Relaxed structures: F-43m ScPtSb(110) on F-43m GaSb(110)

1 cell of ScPtSb(110) on 1 of GaSb(110), with [1-10] along [1-10]; the film is strained by −3.6% and −3.6% in the plane and +3.1% along its normal. The learned potential PET-MAD placed the film on the substrate, for up to three pairs of terminations. DFT then relaxed up to 6 Å on each side of the interface, with the rest of the substrate held and the rest of the film rigid, and the same atoms of each slab alone.

The interface (11 Ga, 10 Pt, 21 Sb and 10 Sc atoms), relaxed in r2SCAN+rVV10:
52
Lattice="4.3202 0 0 0 6.1097 0 0 0 60.48" pbc="T T F"
Sb 2.155 1.736 7.687
Ga 4.313 0.458 8.466
Ga 2.165 3.026 10.024
Sb 0.003 4.568 10.152
Ga 0.003 0.015 12.295
Sb 2.163 1.552 12.259
Ga 2.16 3.055 14.441
Sb 0 4.582 14.441
Ga 0 0 16.601
Sb 2.16 1.527 16.601
Ga 2.16 3.055 18.761
Sb 0 4.582 18.761
Ga 0 0 20.921
Sb 2.16 1.527 20.921
Ga 2.16 3.055 23.081
Sb 0 4.582 23.081
Ga 4.314 0.002 25.236
Sb 2.154 1.521 25.238
Ga 2.151 3.021 27.409
Sb 4.311 4.541 27.37
Ga 4.307 6.02 29.506
Sb 2.147 1.574 29.605
Sb 4.305 4.58 31.805
Sc 4.305 1.475 31.854
Pt 2.145 3.002 31.903
Sc 2.144 4.549 34.117
Pt 4.304 6.099 34.128
Sb 2.144 1.545 34.154
Sc 4.304 1.484 36.439
Pt 2.144 3.037 36.432
Sb 4.304 4.605 36.432
Sb 2.144 1.553 38.736
Sc 2.143 4.537 38.736
Pt 4.305 6.09 38.736
Sc 4.303 1.482 41.046
Pt 2.145 3.035 41.046
Sb 4.305 4.608 41.046
Sb 2.144 1.553 43.356
Sc 2.143 4.537 43.356
Pt 4.305 6.09 43.356
Sc 4.303 1.482 45.666
Pt 2.145 3.035 45.665
Sb 4.305 4.608 45.666
Sb 2.144 1.553 47.976
Sc 2.143 4.537 47.975
Pt 4.305 6.09 47.975
Sc 4.305 1.498 50.284
Pt 2.143 3.041 50.28
Sb 4.304 4.593 50.272
Pt 4.305 0.087 52.417
Sc 2.144 4.617 52.519
Sb 2.143 1.672 52.799

The strained slab of F-43m ScPtSb(110) alone (10 Pt, 10 Sb and 10 Sc atoms), relaxed in r2SCAN+rVV10:
30
Lattice="4.3202 0 0 0 6.1097 0 0 0 34.56" pbc="T T F"
Sb 4.301 4.741 6.668
Sc 4.301 1.572 6.981
Pt 2.141 3.124 7.09
Sb 2.141 1.517 9.211
Sc 2.141 4.536 9.192
Pt 4.301 6.107 9.222
Sc 4.302 1.467 11.51
Pt 2.141 3.013 11.509
Sb 4.301 4.588 11.501
Sb 2.142 1.527 13.809
Sc 2.14 4.511 13.809
Pt 4.303 6.064 13.809
Sc 4.301 1.456 16.119
Pt 2.142 3.009 16.119
Sb 4.302 4.582 16.119
Sb 2.142 1.527 18.429
Sc 2.14 4.511 18.428
Pt 4.303 6.064 18.428
Sc 4.301 1.456 20.738
Pt 2.142 3.009 20.738
Sb 4.302 4.582 20.739
Sb 2.142 1.527 23.048
Sc 2.14 4.511 23.048
Pt 4.303 6.064 23.048
Sb 4.302 4.567 25.344
Sc 4.302 1.472 25.357
Pt 2.14 3.015 25.353
Pt 4.303 0.061 27.49
Sc 2.142 4.591 27.592
Sb 2.141 1.646 27.872
